Relaxed structures: I4/mmm Ba2ZrS4(001) on I4/mmm Ba2HfS4(001)

1 cell of Ba2ZrS4(001) on 1 of Ba2HfS4(001), with [100] along [010]; the film is strained by −0.7% and −0.7% in the plane and +0.6% along its normal. The learned potential PET-MAD placed the film on the substrate, for up to three pairs of terminations. DFT then relaxed up to 6 Å on each side of the interface, with the rest of the substrate held and the rest of the film rigid, and the same atoms of each slab alone.

The interface (12 Ba, 3 Hf, 24 S and 3 Zr atoms), relaxed in r2SCAN+rVV10:
42
Lattice="4.9221 0 0 0 4.9221 0 0 0 57.6" pbc="T T F"
S 4.919 4.919 6.526
Ba 2.464 2.459 6.945
Hf 0.001 4.92 9.045
S 0.004 2.459 9.086
S 2.462 4.919 9.086
Ba 2.461 2.461 11.32
S 0 0 11.639
S 2.461 2.461 14.394
Ba 0 0 14.713
S 2.461 0 16.951
S 0 2.461 16.951
Hf 2.461 2.461 16.951
Ba 0 0 19.189
S 2.461 2.461 19.507
S 0 0 22.263
Ba 2.461 2.461 22.581
S 2.461 0 24.816
S 0 2.461 24.816
Hf 4.921 4.921 24.813
Ba 2.46 2.461 27.037
S 0 0 27.371
S 2.46 2.462 30.103
Ba 0.001 4.92 30.433
S 2.462 0 32.687
S 0 2.46 32.687
Zr 2.461 2.46 32.683
Ba 0 0 34.94
S 2.46 2.461 35.273
S 4.921 0 38.019
Ba 2.462 2.462 38.351
S 2.459 0.002 40.61
Zr 4.92 0 40.609
S 0.005 2.461 40.608
Ba 2.462 2.462 42.867
S 4.921 0 43.199
S 2.46 2.461 45.945
Ba 0 0.001 46.278
S 0 2.459 48.53
S 2.466 4.92 48.53
Zr 2.463 2.459 48.566
Ba 0.006 4.921 50.686
S 2.455 2.456 51.112

The strained slab of I4/mmm Ba2ZrS4(001) alone (6 Ba, 12 S and 3 Zr atoms), relaxed in r2SCAN+rVV10:
21
Lattice="4.9221 0 0 0 4.9221 0 0 0 34.56" pbc="T T F"
S 2.459 2.462 6.762
Ba 0.001 0.002 7.178
Zr 2.459 2.462 9.313
S 2.463 0.001 9.355
S 4.92 2.463 9.355
Ba 0 0.003 11.612
S 2.459 2.463 11.944
S 4.92 0.002 14.69
Ba 2.461 2.464 15.023
S 2.458 0.004 17.281
Zr 4.92 0.002 17.281
S 0.005 2.463 17.28
Ba 2.461 2.464 19.538
S 4.92 0.002 19.871
S 2.459 2.463 22.617
Ba 0 0.003 22.949
S 2.466 0 25.201
Zr 2.463 2.462 25.238
S 4.922 2.461 25.202
Ba 0.006 0.001 27.357
S 2.455 2.458 27.784
